Relaxed structures: monolayer SnSe on Os(0001)

The learned potential PET-MAD placed the sheet on the contact. DFT then relaxed the sheet and the contact's outer planes.

The sheet on a slab of the contact (Os85Se12Sn12), relaxed in r2SCAN+rVV10:
109
Lattice="4.1631 9.0005 0 -8.3263 9.0005 0 0 0 28.7831" pbc="T T F"
Os 0 0 7.049
Os -0.98 2.647 7.049
Os 0.735 4.765 7.049
Os -1.959 5.294 7.049
Os -4.653 5.824 7.049
Os 2.449 6.883 7.049
Os -0.245 7.412 7.049
Os -2.939 7.942 7.049
Os -5.632 8.471 7.049
Os 1.469 9.53 7.049
Os -1.224 10.059 7.049
Os -3.918 10.589 7.049
Os -6.612 11.118 7.049
Os 0.49 12.177 7.049
Os -2.204 12.707 7.049
Os -4.898 13.236 7.049
Os -3.184 15.354 7.049
Os 0.245 1.588 9.104
Os -0.735 4.236 9.104
Os -3.429 4.765 9.104
Os 0.98 6.353 9.104
Os -1.714 6.883 9.104
Os -4.408 7.412 9.104
Os -7.102 7.942 9.104
Os 2.694 8.471 9.104
Os 0 9.001 9.104
Os -2.694 9.53 9.104
Os -5.388 10.059 9.104
Os 1.714 11.118 9.104
Os -0.98 11.648 9.104
Os -3.673 12.177 9.104
Os -6.367 12.707 9.104
Os -1.959 14.295 9.104
Os -4.653 14.824 9.104
Os 0 0 11.265
Os -0.98 2.647 11.265
Os 0.735 4.765 11.265
Os -1.959 5.294 11.265
Os -4.653 5.824 11.265
Os 2.449 6.883 11.265
Os -0.245 7.412 11.265
Os -2.939 7.942 11.265
Os -5.632 8.471 11.265
Os 1.469 9.53 11.265
Os -1.224 10.059 11.265
Os -3.918 10.589 11.265
Os -6.612 11.118 11.265
Os 0.49 12.177 11.265
Os -2.204 12.707 11.265
Os -4.898 13.236 11.265
Os -3.184 15.354 11.265
Os 0.245 1.588 13.418
Os -0.735 4.236 13.418
Os -3.429 4.765 13.418
Os 0.98 6.353 13.418
Os -1.714 6.883 13.418
Os -4.408 7.412 13.418
Os -7.102 7.942 13.418
Os 2.694 8.471 13.418
Os 0 9.001 13.418
Os -2.694 9.53 13.418
Os -5.388 10.059 13.418
Os 1.714 11.118 13.418
Os -0.98 11.648 13.418
Os -3.673 12.177 13.418
Os -6.367 12.707 13.418
Os -1.959 14.295 13.418
Os -4.653 14.824 13.418
Os -0.974 2.635 15.499
Os 0.777 4.758 15.459
Os -1.94 5.33 15.459
Os -4.625 5.792 15.471
Os 2.457 6.89 15.506
Os -0.213 7.409 15.478
Os -2.93 7.926 15.517
Os -5.606 8.479 15.475
Os -8.3 9.027 15.466
Os 1.528 9.51 15.452
Os -1.206 10.078 15.486
Os -3.899 10.59 15.478
Os -6.567 11.12 15.504
Os 0.542 12.172 15.476
Os -2.188 12.669 15.521
Os -4.863 13.246 15.47
Os -3.145 15.39 15.521
Se -1.69 6.838 17.433
Sn 0.125 9.376 17.714
Se -2.38 3.094 17.837
Sn -4.167 9.135 17.762
Sn 0.336 4.149 17.96
Sn -4.512 5.078 18.098
Sn 3.957 9.019 18.1
Sn -4.412 13.758 18.076
Se 2.051 7.063 18.249
Se -2.184 12.142 18.183
Se -2.668 15.888 18.211
Se -6.347 11.08 18.477
Sn -3.039 7.879 20.299
Se -0.313 9.5 20.322
Se -0.199 4.778 20.488
Se -0.61 0.658 20.696
Sn 1.56 11.481 20.683
Se -4.537 5.586 20.955
Sn 1.736 6.608 20.961
Sn -2.386 11.608 21.047
Se -4.478 13.754 21.088
Sn -2.679 15.84 21.098
Sn -6.758 11.446 21.186
Se -4.285 9.844 21.635

The sheet on a slab of the contact (Os102Se12Sn12), relaxed in r2SCAN+rVV10:
126
Lattice="4.1631 9.0005 0 -8.3263 9.0005 0 0 0 30.5513" pbc="T T F"
Os 0.245 1.588 7.066
Os -0.735 4.236 7.066
Os -3.429 4.765 7.066
Os 0.98 6.353 7.066
Os -1.714 6.883 7.066
Os -4.408 7.412 7.066
Os -7.102 7.942 7.066
Os 2.694 8.471 7.066
Os 0 9.001 7.066
Os -2.694 9.53 7.066
Os -5.388 10.059 7.066
Os 1.714 11.118 7.066
Os -0.98 11.648 7.066
Os -3.673 12.177 7.066
Os -6.367 12.707 7.066
Os -1.959 14.295 7.066
Os -4.653 14.824 7.066
Os 0 0 9.121
Os -0.98 2.647 9.121
Os 0.735 4.765 9.121
Os -1.959 5.294 9.121
Os -4.653 5.824 9.121
Os 2.449 6.883 9.121
Os -0.245 7.412 9.121
Os -2.939 7.942 9.121
Os -5.632 8.471 9.121
Os 1.469 9.53 9.121
Os -1.224 10.059 9.121
Os -3.918 10.589 9.121
Os -6.612 11.118 9.121
Os 0.49 12.177 9.121
Os -2.204 12.707 9.121
Os -4.898 13.236 9.121
Os -3.184 15.354 9.121
Os 0.245 1.588 11.256
Os -0.735 4.236 11.256
Os -3.429 4.765 11.256
Os 0.98 6.353 11.256
Os -1.714 6.883 11.256
Os -4.408 7.412 11.256
Os -7.102 7.942 11.256
Os 2.694 8.471 11.256
Os 0 9.001 11.256
Os -2.694 9.53 11.256
Os -5.388 10.059 11.256
Os 1.714 11.118 11.256
Os -0.98 11.648 11.256
Os -3.673 12.177 11.256
Os -6.367 12.707 11.256
Os -1.959 14.295 11.256
Os -4.653 14.824 11.256
Os 0 0 13.436
Os -0.98 2.647 13.436
Os 0.735 4.765 13.436
Os -1.959 5.294 13.436
Os -4.653 5.824 13.436
Os 2.449 6.883 13.436
Os -0.245 7.412 13.436
Os -2.939 7.942 13.436
Os -5.632 8.471 13.436
Os 1.469 9.53 13.436
Os -1.224 10.059 13.436
Os -3.918 10.589 13.436
Os -6.612 11.118 13.436
Os 0.49 12.177 13.436
Os -2.204 12.707 13.436
Os -4.898 13.236 13.436
Os -3.184 15.354 13.436
Os 0.245 1.588 15.563
Os -0.735 4.236 15.563
Os -3.429 4.765 15.563
Os 0.98 6.353 15.563
Os -1.714 6.883 15.563
Os -4.408 7.412 15.563
Os -7.102 7.942 15.563
Os 2.694 8.471 15.563
Os 0 9.001 15.563
Os -2.694 9.53 15.563
Os -5.388 10.059 15.563
Os 1.714 11.118 15.563
Os -0.98 11.648 15.563
Os -3.673 12.177 15.563
Os -6.367 12.707 15.563
Os -1.959 14.295 15.563
Os -4.653 14.824 15.563
Os -0.955 2.644 17.607
Os 0.766 4.736 17.6
Os -1.937 5.322 17.63
Os -4.625 5.815 17.618
Os 2.443 6.91 17.625
Os -0.213 7.416 17.599
Os -5.625 8.426 17.646
Os -8.294 9.011 17.601
Os -1.229 10.076 17.615
Os -3.911 10.594 17.64
Os 0.502 12.19 17.643
Os -2.195 12.704 17.644
Os -4.894 13.216 17.621
Os -3.176 15.36 17.642
Os -2.913 7.935 17.661
Os 1.483 9.491 17.7
Os -6.618 11.153 17.652
Se 1.221 7.784 19.647
Se 1.784 11.201 19.585
Sn -0.385 5.347 19.881
Sn -4.206 14.302 19.92
Sn -3.595 5.032 19.977
Sn 0.072 0.198 20.231
Se -5.935 7.846 20.212
Sn -4.525 10.129 20.238
Sn -1.105 10.139 20.263
Se -2.613 7.951 20.484
Se -6.932 11.507 20.478
Se -2.118 12.706 20.559
Se -0.169 5.676 22.431
Sn -2.454 3.701 22.529
Se -4.421 15.028 22.476
Sn 2.613 8.486 22.609
Se -0.31 10.436 22.751
Sn -6.203 7.538 23.038
Se -4.227 10.236 23.064
Sn -2.158 7.418 23.207
Sn -6.502 11.696 23.265
Sn -2.294 12.221 23.286
Se -3.962 5.485 23.811
Se -7.855 9.505 24.135
